Relaxed surfaces of Ca2V2O7 (P-1)

Miller indices refer to the conventional cell with roughly a = 6.7 Å, b = 7.0 Å, c = 7.0 Å, alpha = 85.8°, beta = 63.9°, gamma = 82.7°. A slab's termination, or an adsorbate's site, needn't be the most stable one. Unless it was free, the lattice is the bulk crystal's, which may come from another functional.

A (001) slab (8 Ca, 28 O and 8 V atoms), relaxed in r2SCAN+rVV10:
44
Lattice="6.6278 0 0 0.7813 6.833 0 0 0 26.577" pbc="T T F"
O 6.465 5.522 7.463
O 2.84 5.316 7.999
O 5.018 3.186 8.099
O 3.255 0.924 8.241
Ca 5.497 0.886 8.315
Ca 2.703 3.12 8.65
V 5.942 4.521 8.67
V 3.277 6.47 9.054
O 0.914 0.65 9.29
O 0.668 3.899 9.532
O 4.96 5.642 9.671
O 5.471 1.356 10.604
O 3.247 3.11 10.854
O 2.88 6.188 10.898
V 0.61 0.373 11.115
V 4.534 2.346 11.665
Ca 1.233 3.881 11.812
O 7.079 6.031 11.853
O 1.094 1.542 12.177
Ca 4.822 5.852 12.173
O 5.502 3.567 12.398
O 3.917 1.359 12.888
O 2.987 5.675 13.689
O 1.402 3.467 14.179
Ca 2.082 1.182 14.404
O 5.811 5.491 14.401
O 6.453 1.003 14.724
Ca 5.671 3.153 14.765
V 2.37 4.688 14.912
V 6.295 6.661 15.462
O 4.025 0.846 15.679
O 3.657 3.924 15.723
O 1.433 5.678 15.973
O 1.944 1.392 16.906
O 6.237 3.135 17.045
O 5.99 6.384 17.287
V 3.627 0.564 17.523
V 0.962 2.513 17.907
Ca 4.201 3.914 17.927
Ca 1.407 6.148 18.262
O 3.649 6.11 18.336
O 1.886 3.848 18.479
O 4.064 1.718 18.578
O 0.439 1.512 19.114

A (001) slab (8 Ca, 28 O and 8 V atoms), relaxed in r2SCAN+rVV10:
44
Lattice="6.6278 0 0 0.7813 6.833 0 0 0 26.7884" pbc="T T F"
O 1.273 0.199 6.726
O 5.49 1.688 7.386
V 0.231 0.52 7.898
O 3.374 3.599 8.152
O 6.939 5.859 8.47
V 4.518 2.45 8.63
Ca 1.201 3.77 8.867
O 1.052 1.42 9.096
Ca 4.79 5.673 9.206
O 5.58 3.45 9.544
O 3.884 1.243 9.64
O 2.935 5.649 10.645
Ca 2.079 1.142 11.195
O 1.435 3.417 11.182
O 5.864 5.467 11.316
O 6.484 0.979 11.75
Ca 5.716 3.13 11.821
V 2.376 4.662 11.913
V 6.343 6.6 12.425
O 4.019 0.799 12.562
O 3.694 3.952 12.709
O 1.394 5.595 12.988
O 1.944 1.54 13.8
O 6.272 3.183 14.08
O 5.947 6.335 14.226
V 3.623 0.535 14.363
V 0.962 2.472 14.876
Ca 4.249 4.004 14.968
O 3.482 6.155 15.039
O 4.101 1.667 15.472
O 1.903 3.718 15.606
Ca 1.259 5.993 15.594
O 0.403 1.486 16.144
O 6.082 5.891 17.149
O 4.386 3.685 17.244
Ca 5.176 1.462 17.583
O 2.286 5.715 17.693
Ca 2.137 3.365 17.922
V 5.448 4.685 18.158
O 3.026 1.275 18.318
O 6.591 3.536 18.637
V 3.107 6.615 18.89
O 4.475 5.447 19.402
O 1.284 0.102 20.062

A (100) slab (8 Ca, 28 O and 8 V atoms), relaxed in r2SCAN+rVV10:
44
Lattice="6.8775 0 0 0.4476 6.9521 0 0 0 26.4827" pbc="T T F"
O 6.928 4.532 7.633
O 2.051 6.918 8.215
O 5.667 2.071 8.309
O 3.523 4.528 8.433
Ca 6.649 6.68 8.679
Ca 3.366 2.21 8.765
V 6.7 3.366 8.765
V 3.033 5.94 9.165
O 1.27 2.77 9.406
O 3.96 0.016 9.539
O 6.084 4.403 10.145
O 2.099 5.516 10.625
O 6.469 0.234 10.867
O 3.929 2.779 11.059
V 5.184 3.843 11.546
Ca 1.682 3.387 11.694
Ca 4.421 0.532 11.84
O 2.064 0.985 11.763
V 1.32 6.8 11.893
O 4.574 5.168 12.383
O 6.257 2.964 12.492
O 1.545 5.33 13.051
O 6.838 0.411 13.432
O 2.127 2.776 13.991
O 3.809 0.573 14.099
Ca 3.963 5.209 14.643
V 0.634 5.892 14.59
O 6.32 4.756 14.72
Ca 6.701 2.354 14.788
V 3.199 1.897 14.937
O 4.454 2.961 15.423
O 1.915 5.507 15.616
O 6.284 0.224 15.858
O 2.299 1.338 16.338
O 4.423 5.724 16.944
O 0.236 2.97 17.077
V 5.797 6.752 17.318
V 1.684 2.375 17.718
Ca 5.017 3.53 17.718
Ca 2.182 6.012 17.804
O 4.86 1.213 18.049
O 2.716 3.669 18.174
O 6.779 5.775 18.268
O 1.455 1.208 18.85

A (110) slab (12 Ca, 42 O and 12 V atoms), relaxed in r2SCAN+rVV10:
66
Lattice="6.9664 0 0 2.4707 8.6468 0 0 0 28.8741" pbc="T T F"
O 5.048 4.939 7.076
O 7.741 4.209 7.512
Ca 2.944 4.816 7.861
V 6.395 5.034 8.069
O 6.996 6.73 8.221
O 2.685 0.217 8.316
V 6.476 8.189 9.066
O 5.355 0.605 9.176
Ca 0.665 0.104 9.306
O 3.178 3.118 9.269
O 3 6.456 9.51
O 5.92 4.508 9.626
O 0.74 2.11 10.315
Ca 5.246 2.504 10.51
V 2.091 3.101 10.554
O 5.964 7.743 10.628
O 1.571 4.735 10.897
V 2.813 6.209 11.193
Ca 6.411 5.65 11.596
O 3.289 7.98 11.621
O 3.098 2.492 11.8
O 4.026 5.316 11.858
O 5.194 0.712 12.178
O 8.398 6.697 12.362
Ca 2.82 0.296 12.555
O 5.984 3.539 12.639
V 8.855 8.439 12.833
O 0.672 1.274 13.292
O 5.822 6.851 13.641
Ca 3.815 3.634 13.747
V 7.105 2.871 13.765
O 1.443 3.932 13.965
O 3.518 1.449 14.416
O 8.574 8.15 14.458
O 3.683 5.667 14.909
Ca 8.277 5.964 15.127
V 4.988 6.728 15.11
O 6.27 2.748 15.234
O 4.453 8.324 15.583
V 3.238 1.16 16.041
O 6.108 6.06 16.235
Ca 6.801 0.656 16.319
O 3.695 2.902 16.512
O 4.428 0.24 16.696
O 8.067 4.283 17.016
O 8.995 7.107 17.074
O 1.837 1.619 17.253
Ca 5.681 3.948 17.278
V 2.313 3.389 17.681
O 3.555 4.864 17.977
O 6.128 1.856 18.246
V 3.035 6.498 18.32
Ca 6.846 7.095 18.364
O 4.386 7.489 18.559
O 6.173 5.09 19.248
O 2.126 3.142 19.364
Ca 1.99 0.847 19.568
O 1.947 6.481 19.605
O 4.266 0.347 19.698
V 5.617 1.41 19.808
O 6.936 0.735 20.558
O 5.096 2.869 20.653
V 5.697 4.565 20.805
Ca 2.182 4.782 21.013
O 4.351 5.39 21.362
O 7.044 4.66 21.798

A (102) slab (12 Ca, 42 O and 12 V atoms), relaxed in r2SCAN+rVV10:
66
Lattice="6.8775 0 0 -1.0582 11.9146 0 0 0 26.3758" pbc="T T F"
O 3.095 11.139 7.926
O 5.119 5.244 8.353
O 1.278 9.053 8.652
Ca 2.795 5.042 8.814
O 0.766 6.542 8.782
O 0.746 4.032 9.007
V 1.975 10.622 9.019
V -0.446 5.244 9.351
Ca 5.091 11.117 9.376
O 0.697 11.742 9.368
O 3.473 2.916 9.474
O 5.956 1.482 9.69
O 5.736 8.923 9.843
V 0.313 7.987 9.853
Ca 1.374 2.068 10.02
V 4.848 2.547 10.43
O 3.034 10.332 10.373
O 6.153 6.497 10.668
O 5.692 4.015 10.799
O 3.069 5.944 10.898
Ca 3.912 8.187 11.05
O 1.278 8.213 11.177
O 5.084 11.242 11.804
O 4.294 1.807 11.869
O 1.666 3.678 11.992
O 1.263 1.154 12.155
V 2.552 5.131 12.303
Ca 2.746 11.485 12.312
O 0.69 10.585 12.745
Ca 6.107 5.532 12.774
V -0.621 11.595 12.91
O 5.569 7.876 13.112
O 3.249 9.208 13.076
O 3.913 4.828 13.299
O 1.593 6.159 13.264
V 0.906 2.441 13.466
O 6.472 3.45 13.63
Ca 1.055 8.503 13.602
Ca 4.416 2.55 14.064
V 4.61 8.905 14.073
O 0.079 0.968 14.221
O 5.497 10.358 14.384
O 3.926 0.314 14.507
O 2.078 2.794 14.571
O 5.884 5.822 15.199
Ca 3.251 5.849 15.326
O 4.093 8.092 15.478
O 1.47 10.021 15.577
O 1.01 7.539 15.708
V 2.314 11.489 15.946
O 4.128 3.703 16.003
Ca 6.846 0.053 16.356
O 1.426 5.112 16.533
V -0.029 6.049 16.523
O 2.264 0.639 16.686
O 3.689 11.119 16.902
O 6.465 2.293 17.008
Ca 2.072 2.919 17
V 0.731 8.791 17.025
V 5.187 3.414 17.357
O -0.461 10.003 17.369
O -0.482 7.493 17.594
Ca 4.367 8.994 17.562
O 5.884 4.983 17.723
O 2.043 8.791 18.023
O 4.068 2.897 18.45

A (010) slab (8 Ca, 28 O and 8 V atoms), relaxed in r2SCAN+rVV10:
44
Lattice="6.6278 0 0 -3.0615 6.2577 0 0 0 28.8032" pbc="T T F"
O 2.356 5.32 7.464
O 4.184 3.251 8.061
Ca 5.221 1.165 8.402
V 3.046 4.346 8.633
O -0.237 5.146 9.441
O 1.808 3.336 9.492
O 3.615 5.551 9.762
Ca 1.79 0.878 10.194
O 4.005 1.23 10.225
O -0.225 2.115 10.197
V 0.305 3.983 10.441
V 4.959 2.025 11.386
O -1.259 3.772 11.614
O 1.14 4.675 11.728
Ca 3.384 4.988 12.052
O 3.19 2.561 12.296
O 1.659 0.233 12.441
O 5.502 0.996 12.552
V 2.279 1.539 13.358
Ca 0.226 4.663 13.853
O 1.01 2.365 14.118
O 2.616 5.123 14.28
O 3.294 0.805 14.523
O -1.728 3.564 14.686
Ca 5.684 1.266 14.95
V 3.631 4.39 15.445
O 0.408 4.932 16.251
O -2.377 5.696 16.362
O 2.721 3.368 16.508
Ca 2.526 0.941 16.751
O 4.77 1.254 17.075
O 0.542 2.157 17.19
V 0.951 3.903 17.418
V 5.605 1.945 18.362
O -0.493 3.814 18.607
O 1.905 4.699 18.578
Ca 4.12 5.051 18.609
O 2.295 0.377 19.041
O 4.102 2.593 19.311
O 6.147 0.782 19.362
V 2.864 1.582 20.17
Ca 0.689 4.764 20.402
O 1.726 2.677 20.742
O 3.554 0.608 21.339

A (100) slab (12 Ca, 42 O and 12 V atoms), relaxed in r2SCAN+rVV10 with the first 28 atoms held:
66
Lattice="6.8775 0 0 0.4476 6.9521 0 0 0 32.4091" pbc="T T F"
O 4.621 5.198 12.299
O 6.295 2.994 12.4
O 1.585 5.338 13.046
O 6.798 0.402 13.436
O 2.089 2.746 14.083
O 3.762 0.542 14.184
Ca 4.031 5.157 14.604
V 0.697 5.914 14.575
Ca 6.646 2.385 14.678
O 6.375 4.791 14.714
V 3.163 1.87 15.055
O 4.466 2.932 15.441
O 2 5.606 15.582
O 6.356 0.271 15.907
O 2.332 1.388 16.502
O 0.258 3.005 16.828
O 4.67 5.679 16.968
V 5.974 6.74 17.354
O 2.761 3.819 17.695
Ca 2.49 6.226 17.731
V 1.562 2.696 17.834
Ca 5.105 3.454 17.806
O 4.927 1.116 18.225
O 7.048 5.864 18.326
O 1.891 1.257 18.973
O 0.673 3.272 19.363
O 2.842 5.616 20.01
O 4.515 3.413 20.11
O 6.987 4.501 7.582
O 2.043 6.927 8.215
O 5.695 2.059 8.291
O 3.532 4.555 8.437
V 6.739 3.352 8.727
Ca 6.64 6.651 8.69
Ca 3.39 2.233 8.755
V 3.032 5.964 9.168
O 1.294 2.776 9.42
O 3.951 0.043 9.551
O 6.076 4.436 10.051
O 2.084 5.531 10.624
O 6.463 0.247 10.876
O 3.941 2.793 11.039
V 5.209 3.869 11.464
Ca 1.725 3.38 11.726
O 2.059 0.994 11.786
Ca 4.423 0.567 11.896
V 1.321 6.801 11.884
Ca 4.265 1.091 20.513
V 0.938 1.81 20.525
O 6.629 0.664 20.623
Ca 0.534 5.231 20.684
V 3.928 4.742 20.945
O 5.195 5.817 21.37
O 2.226 1.411 21.533
O 7.052 3.08 21.785
O 3.06 4.175 22.358
O 4.737 1.615 22.858
O 0.965 5.835 22.989
V 6.104 2.646 23.241
Ca 2.497 1.96 23.719
V 2.397 5.258 23.682
Ca 5.746 6.377 23.654
O 5.604 4.056 23.972
O 3.441 6.551 24.118
O 0.215 1.683 24.195
O 2.149 4.11 24.827

A (021) slab (16 Ca, 56 O and 16 V atoms), relaxed in r2SCAN+rVV10:
88
Lattice="6.6278 0 0 1.2861 14.1626 0 0 0 28.7151" pbc="T T F"
O 3.555 0.849 7.303
O 2.041 6.359 8.324
V 3.259 1 8.859
O 2.912 9.244 8.949
Ca 0.869 8.216 9.188
O 1.537 1.119 9.369
O 4.267 2.174 9.59
O 4.583 13.594 9.716
O 1.628 3.914 9.81
V 2.123 5.548 9.768
O 1.962 12.451 9.822
Ca 6.499 2.51 9.925
O 5.19 8.116 10.078
V 3.877 9.206 10.289
Ca 6.302 12.137 10.265
V 2.779 13.711 10.444
O 7.212 10.057 10.631
O 3.58 5.566 10.705
O 1.055 6.525 10.722
O 4.495 10.759 10.652
O 6.32 0.427 11.046
Ca 3.392 3.268 11.474
Ca 5.618 6.239 11.499
O 5.788 3.85 11.63
O 2.713 8.794 11.628
O 3.212 13.506 12.037
V 1.116 9.732 12.172
V 5.398 0.204 12.527
O 6.025 12.804 12.469
O 4.131 1.304 12.703
O 1.419 2.651 12.737
Ca 2.46 6.722 12.784
O 1.894 11.054 12.833
O 7.231 8.094 12.937
Ca 4.148 11.414 12.875
V 6.756 3.721 13.061
O 4.683 7.406 13.154
O 6.169 10.194 13.192
O 3.639 4.692 13.318
O 0.643 5.291 13.435
V 5.696 8.545 13.846
O 6.374 0.181 13.932
Ca 2.16 0.773 13.992
O 5.724 3.191 14.329
O 4.029 9.608 14.386
Ca 7.593 12.026 14.723
O 3.379 12.619 14.783
V 4.056 4.254 14.869
O 2.482 7.508 15.281
O 6.114 8.107 15.397
O 3.584 2.605 15.523
O 5.07 5.393 15.561
V 2.997 9.078 15.654
Ca 5.605 1.385 15.84
O 2.522 4.705 15.778
O 1.231 1.745 15.882
Ca 0.665 6.077 15.931
O 1.706 10.148 15.978
O 5.622 11.495 16.012
V 4.355 12.595 16.188
O 5.014 14.158 16.247
V 2.009 3.067 16.543
O 7.827 13.456 16.679
O 0.412 4.005 17.087
O 3.964 8.949 17.085
Ca 4.135 6.56 17.216
Ca 6.361 9.531 17.241
O 3.433 12.372 17.67
O 2.07 6.275 17.993
O 6.172 7.233 18.01
O 5.258 2.04 18.063
O 2.541 2.742 18.084
V 1.633 13.25 18.272
V 5.875 3.593 18.426
Ca 3.451 0.662 18.45
O 4.563 4.684 18.637
Ca 3.254 10.289 18.79
O 1.163 0.348 18.894
V 1.002 7.251 18.947
O 1.497 8.885 18.905
O 6.456 13.368 18.999
O 5.486 10.625 19.125
O 1.588 11.68 19.346
Ca 2.256 4.583 19.527
O 6.841 3.555 19.766
V 6.494 11.8 19.856
O 1.084 6.441 20.391
O 6.198 11.95 21.412

A (021) slab (24 Ca, 84 O and 24 V atoms), relaxed in r2SCAN+rVV10:
132
Lattice="6.6278 0 0 1.2861 14.1626 0 0 0 34.7526" pbc="T T F"
O 3.574 0.919 7.35
O 2.135 6.333 8.332
V 3.25 1.047 8.903
O 2.959 9.267 8.887
Ca 0.94 8.218 9.168
O 1.52 1.142 9.389
O 4.246 2.21 9.666
O 4.576 13.629 9.738
O 1.627 3.906 9.834
V 2.155 5.528 9.78
O 1.95 12.485 9.828
Ca 6.484 2.53 9.973
O 5.216 8.119 10.041
V 3.903 9.213 10.245
Ca 6.294 12.151 10.254
V 2.771 13.736 10.459
O 7.229 10.074 10.573
O 4.507 10.765 10.641
O 1.071 6.515 10.688
O 3.58 5.539 10.778
O 6.318 0.464 11.084
Ca 5.641 6.253 11.451
O 2.717 8.77 11.546
Ca 3.386 3.283 11.572
O 5.761 3.85 11.705
V 1.121 9.731 12.117
O 3.202 13.518 12.051
O 6.041 12.812 12.465
V 5.392 0.218 12.557
O 4.12 1.311 12.764
O 1.394 2.655 12.788
Ca 2.484 6.737 12.768
O 7.228 8.091 12.844
O 1.938 11.029 12.785
Ca 4.179 11.419 12.875
V 6.743 3.731 13.123
O 4.707 7.356 13.12
O 6.194 10.2 13.137
O 0.669 5.3 13.446
O 3.602 4.699 13.473
V 5.696 8.539 13.786
O 6.367 0.186 13.961
Ca 2.123 0.757 14.011
O 4.037 9.555 14.321
O 5.754 3.257 14.452
Ca 7.639 11.966 14.667
O 3.478 12.656 14.771
V 4.075 4.296 15.01
O 2.441 7.417 15.211
O 6.153 8.113 15.31
O 3.655 2.599 15.624
V 2.999 8.976 15.584
O 5.034 5.465 15.725
Ca 0.633 6 15.795
Ca 5.624 1.334 15.924
O 1.258 1.745 15.932
O 1.699 10.033 15.872
O 2.576 4.693 16.013
O 5.705 11.455 15.956
V 4.422 12.529 16.205
O 5.057 14.074 16.493
O 1.254 13.402 16.583
V 2.134 2.978 16.651
O 3.934 8.839 17.02
O 0.478 3.942 17.19
Ca 6.399 9.503 17.171
Ca 4.135 6.496 17.582
O 3.428 12.057 17.562
O 6.6 7.16 17.733
V 1.773 13.021 18.102
O 2.652 2.597 18.169
O 5.478 1.925 18.259
V 6.112 3.47 18.548
O 1.33 11.306 18.739
O 1.362 0.091 18.82
Ca 3.624 0.502 18.829
O 4.829 4.544 18.796
O 2.207 5.966 18.881
Ca 3.273 9.999 18.958
O 5.5 10.533 19.028
O 6.879 13.399 19.128
V 0.907 7.023 19.169
O 4.381 7.886 19.442
O 1.466 8.582 19.542
V 6.459 11.703 19.743
O 0.429 3.342 19.982
Ca 2.895 4.033 20.086
O 4.78 12.741 20.301
O 6.497 6.444 20.431
Ca 0.497 1.079 20.742
O 2.881 1.65 20.791
V 4.838 7.459 20.967
O 3.237 10.699 21.307
O 6.932 11.3 21.28
O 4.34 5.799 21.615
O 5.827 8.643 21.633
V 3.791 12.268 21.63
Ca 6.356 4.58 21.877
O 3.306 7.908 21.909
O 5.128 0.525 21.988
O 1.968 4.97 21.967
Ca 1.422 9.262 21.985
O 2.512 13.344 21.964
V 3.856 1.619 22.196
O 4.493 3.186 22.288
V 2.786 6.268 22.636
O 0.705 2.481 22.701
O 4.773 12.148 23.047
O 1.189 7.229 23.207
Ca 7.148 12.716 23.181
Ca 4.893 9.746 23.302
O 2.93 1.372 23.668
O 6.954 10.46 23.975
O 6.027 5.234 24.111
O 2.835 9.484 24.064
O 3.306 5.925 24.179
V 1.135 2.263 24.293
Ca 4.24 3.848 24.499
V 6.631 6.785 24.508
O 5.318 7.88 24.711
Ca 4.05 13.469 24.78
O 1.957 3.514 24.925
O 2.279 12.093 24.919
O 5.958 2.37 25.014
V 1.751 10.471 24.972
O 6.288 13.789 25.087
O 1.1 0.694 25.363
Ca 2.966 7.781 25.585
V 5.998 0.79 25.85
O 0.947 6.732 25.865
O 1.771 9.666 26.421
O 5.674 0.917 27.403

A (1-30) slab (24 Ca, 84 O and 24 V atoms), relaxed in r2SCAN+rVV10 with the first 58 atoms held:
132
Lattice="6.9664 0 0 -2.2133 19.7344 0 0 0 29.2667" pbc="T T F"
O -0.783 7.803 11.912
O 3.754 9.173 11.861
Ca 1.247 15.031 12.122
O 4.45 0.116 12.232
V -0.144 11.444 12.165
V 0.821 18.642 12.347
O 0.038 1.34 12.384
O 0.662 12.809 12.76
V 4.632 15.241 12.797
O 3.216 14.033 12.913
V 0.843 2.705 12.979
Ca 4.205 18.853 13.022
O 1.482 6.346 13.233
O 3.912 4.976 13.283
Ca 6.105 5.981 13.44
O -0.377 19.005 13.421
O -0.679 10.486 13.512
O 4.856 16.721 13.551
O 3.509 11.577 13.655
O 2.077 17.812 13.693
Ca 4.474 2.583 13.765
O 1.775 9.293 13.785
O -0.3 3.588 13.922
O 2.13 2.217 13.973
V 2.769 5.858 14.226
Ca 4.16 9.445 14.183
O 5.149 14.265 14.293
V 3.733 13.057 14.408
O 0.737 15.489 14.446
O 3.574 7.223 14.821
V 0.578 9.656 14.858
O -0.838 8.448 14.974
V 1.542 16.854 15.04
Ca 0.151 13.268 15.083
O 4.395 0.761 15.294
O 4.611 19.125 15.344
Ca 2.051 0.395 15.501
O 2.536 13.42 15.482
O 2.234 4.901 15.573
O 0.802 11.136 15.612
O -0.545 5.991 15.716
O 4.688 3.708 15.846
O 4.99 12.227 15.754
Ca -1.793 16.732 15.826
O 2.829 16.366 16.034
O 0.399 17.737 15.983
Ca 0.106 3.86 16.244
V 5.682 0.273 16.288
O 1.095 8.68 16.354
V -0.32 7.472 16.469
O 3.65 9.904 16.507
O 6.487 1.638 16.882
V 3.49 4.07 16.92
O 2.075 2.863 17.035
Ca 3.064 7.682 17.145
V 4.455 11.269 17.101
O 0.557 13.539 17.406
O 5.094 14.91 17.355
O 1.528 6.519 7.196
O 1.743 14.661 7.68
O 0.376 12.356 8.549
V 1.005 6.588 8.696
V 1.618 13.519 8.866
O -0.521 5.702 8.956
Ca 0.724 16.46 8.972
Ca 0.088 10.171 9.115
O 2.798 17.28 9.057
O -1.607 16.113 9.216
O 1.109 8.178 9.36
O 4.984 0.772 9.539
O -0.047 3.004 9.452
O 5.208 9.113 9.545
O 3.129 12.934 9.545
Ca -1.497 13.763 9.727
O 1.718 5.396 9.84
O 0.788 14.501 10.039
V 4.088 16.953 10.048
Ca 0.259 0.863 10.137
V 0.098 4.476 10.173
O 3.795 6.908 10.635
O 4.634 18.419 10.747
O 2.436 0.135 10.775
V 3.962 1.009 10.796
V 4.83 8.206 10.917
Ca 3.553 4.756 11.002
O 5.536 11.883 11.133
O 1.013 10.559 11.208
O 3.963 2.577 11.364
O 5.93 4.736 11.38
Ca 3.225 11.447 11.394
O 3.461 15.944 11.361
O 0.606 17.278 11.44
O 1.379 3.656 11.661
Ca 1.614 8.131 11.655
O -1.104 14.845 11.78
O 5.415 7.868 17.486
Ca 2.697 14.582 17.611
O 2.932 19.057 17.606
O 3.705 5.435 17.826
O 2.561 0.401 17.903
O 0.85 6.768 17.906
Ca 1.086 11.265 17.872
O -1.619 17.977 17.887
O 5.742 10.83 18.134
O 3.298 12.154 18.059
V -0.519 14.507 18.35
Ca 0.758 17.957 18.265
V 2.563 1.97 18.471
O 4.089 2.843 18.492
O -0.323 4.294 18.52
O 0.516 15.805 18.632
Ca 6.266 2.116 19.129
V 4.214 18.237 19.093
V 0.224 5.76 19.218
O 3.524 8.212 19.227
O 2.593 17.317 19.427
Ca 5.808 8.95 19.539
O 1.541 2.206 19.727
O 1.183 9.779 19.722
O -0.897 13.6 19.722
O 4.358 19.709 19.815
O 3.202 14.535 19.907
O 5.918 6.6 20.051
O 1.513 5.433 20.209
Ca 4.224 12.542 20.152
Ca 3.588 6.253 20.294
O 4.832 17.011 20.311
V 2.693 9.194 20.4
V 3.306 16.125 20.571
O 3.935 10.357 20.717
O 2.568 8.052 21.587
O 2.783 16.194 22.071

A (03-1) slab (20 Ca, 70 O and 20 V atoms), relaxed in r2SCAN+rVV10 with the first 46 atoms held:
110
Lattice="6.6278 0 0 3.2899 20.0808 0 0 0 27.2519" pbc="T T F"
V 7.69 7.78 11.52
V 3.009 9.873 11.474
O 4.417 5.888 11.768
Ca 8.095 13.154 11.91
O 5.705 19.695 11.86
O 6.804 1.274 12.006
V 9.237 16.875 11.979
O 1.56 6.37 12.214
O 3.714 13.424 12.265
Ca 4.828 0.008 12.403
O 8.122 9.355 12.419
O 8.246 15.542 12.488
O 6.02 7.995 12.635
Ca 6.147 3.448 12.72
O 6.144 14.182 12.703
O 3.924 10.114 12.857
O 6.077 17.167 12.909
O 4.171 2.183 13.117
V 5.029 6.662 13.144
Ca 6.17 10.384 13.213
O 1.932 3.842 13.263
O 3.22 17.649 13.355
V 4.629 13.665 13.649
V 6.575 15.757 13.603
O 7.983 11.773 13.897
O 5.982 5.499 13.989
Ca 5.034 19.038 14.039
V 2.885 2.679 14.108
O 3.743 7.158 14.135
O 5.127 12.255 14.343
O 7.28 19.308 14.394
Ca 1.767 5.893 14.532
O 5.06 15.24 14.549
O 1.894 1.346 14.617
Ca 3.086 9.333 14.849
O 2.958 13.88 14.764
O 9.71 20.067 14.832
O 6.354 2.971 15.038
O 7.49 15.998 14.987
O 7.737 8.068 15.246
V 8.595 12.546 15.273
Ca 3.109 16.268 15.342
O 5.499 9.726 15.392
O 3.497 3.453 15.484
V 6.852 1.561 15.732
V 8.195 19.549 15.778
O 7.547 14.003 7.692
O 3.223 1.391 7.906
O 8.57 16.554 8.357
O 5.472 2.623 8.528
Ca 2.073 12.2 8.639
O 6.797 10.889 8.705
O 4.888 5.411 8.918
V 7.813 15.127 8.887
O 4.422 12.318 9.015
Ca 9.021 18.585 9.069
V 3.977 1.73 9.262
V 5.541 4.018 9.573
V 5.528 11.208 9.731
O 6.353 15.572 9.74
O 4.222 19.57 9.791
O 4.562 0.278 9.902
Ca 4.699 7.438 9.942
O 8.847 14.137 9.922
O 6.884 7.528 10.11
O 2.34 1.95 10.326
O 4.623 9.762 10.257
Ca 4.583 14.228 10.326
O 6.935 4.198 10.541
O 4.362 3.324 10.619
O 2.698 8.22 10.707
Ca 5.86 17.651 10.679
O 2.415 11.271 10.79
O 3.886 16.473 10.942
V 1.395 0.648 10.962
Ca 2.475 4.482 11.129
O 6.174 11.953 11.13
O 8.228 18.02 11.155
Ca 5.438 4.859 16.123
O 2.976 11.402 16.097
O 5.03 17.469 16.122
V 6.519 8.693 16.29
O 7.318 12.949 16.31
O 5.215 1.121 16.545
O 8.789 18.151 16.462
O 3.552 6.018 16.633
Ca 5.344 11.771 16.573
O 0.979 5.143 16.711
O 5.574 7.392 16.926
Ca 6.621 15.194 16.926
O 6.58 19.66 16.995
O 1.029 1.813 17.142
Ca 3.215 1.903 17.31
O 3.352 9.063 17.35
O 8.984 15.285 17.33
O 6.982 9.852 17.46
O 4.851 13.85 17.511
V 5.676 18.214 17.521
V 2.373 5.323 17.679
V 3.937 7.611 17.99
Ca 2.183 10.837 18.183
O 6.781 17.104 18.237
O 3.025 3.93 18.334
V 3.391 14.295 18.365
O 4.407 18.533 18.547
Ca 9.13 17.222 18.613
O 2.442 6.718 18.724
O 2.633 12.868 18.895
O 4.691 7.95 19.346
O 3.657 15.419 19.56

A (01-1) slab (12 Ca, 42 O and 12 V atoms), relaxed in r2SCAN+rVV10:
66
Lattice="6.6278 0 0 2.785 9.3393 0 0 0 28.6501" pbc="T T F"
O 3.41 1.454 7.736
Ca 1.265 1.407 8.063
O 3.334 5.163 8.157
O 5.847 1.866 8.744
Ca 5.236 6.347 8.704
O 3.941 8.442 8.708
O 7.547 6.211 9.046
O 1.138 3.449 9.098
V 4.216 1.137 9.162
V 2.062 4.97 9.229
O 7.266 8.877 9.316
O 2.345 0.986 10.183
V 6.054 3.077 10.174
O 5.524 4.648 10.199
V 4.322 8.779 10.324
O 4.483 2.254 10.659
O 2.686 5.08 10.825
O 5.278 7.423 10.759
Ca 7.722 7.43 11.103
O 2.949 8.871 11.31
O 6.918 2.703 11.55
Ca 2.563 2.807 11.873
Ca 4.579 5.717 12.2
O 6.837 5.827 12.497
O 6.956 9.1 12.721
Ca 6.099 1.106 12.992
O 4.426 3.499 13.242
O 2.621 6.331 13.29
O 1.901 1.161 13.52
O 1.586 3.864 13.849
O 4.718 7.668 13.772
V 5.671 9.123 13.823
V 7.71 5.435 13.861
V 5.028 3.676 14.827
V 2.989 7.364 14.789
O 9.113 8.935 14.801
O 5.981 5.131 14.878
O 6.013 2.299 15.13
O 8.078 6.468 15.36
O 6.273 9.301 15.408
Ca 1.815 2.354 15.658
O 3.743 3.699 15.929
O 3.862 6.972 16.153
Ca 6.12 7.082 16.45
Ca 5.351 0.653 16.777
O 0.996 0.758 17.1
O 7.75 3.928 17.34
Ca 2.977 5.37 17.547
O 8.013 7.719 17.825
O 5.421 5.376 17.891
O 3.431 1.206 17.991
V 6.377 4.02 18.326
V 1.859 0.383 18.476
O 5.569 2.474 18.467
O 5.175 8.151 18.451
O 3.433 3.923 19.334
V 8.637 7.829 19.421
V 3.698 2.323 19.488
O 0.148 0.011 19.552
O 3.152 6.589 19.604
O 2.067 1.594 19.906
O 6.758 4.357 19.942
Ca 5.463 6.452 19.946
O 7.365 7.636 20.493
Ca 6.649 2.053 20.587
O 4.504 2.006 20.914
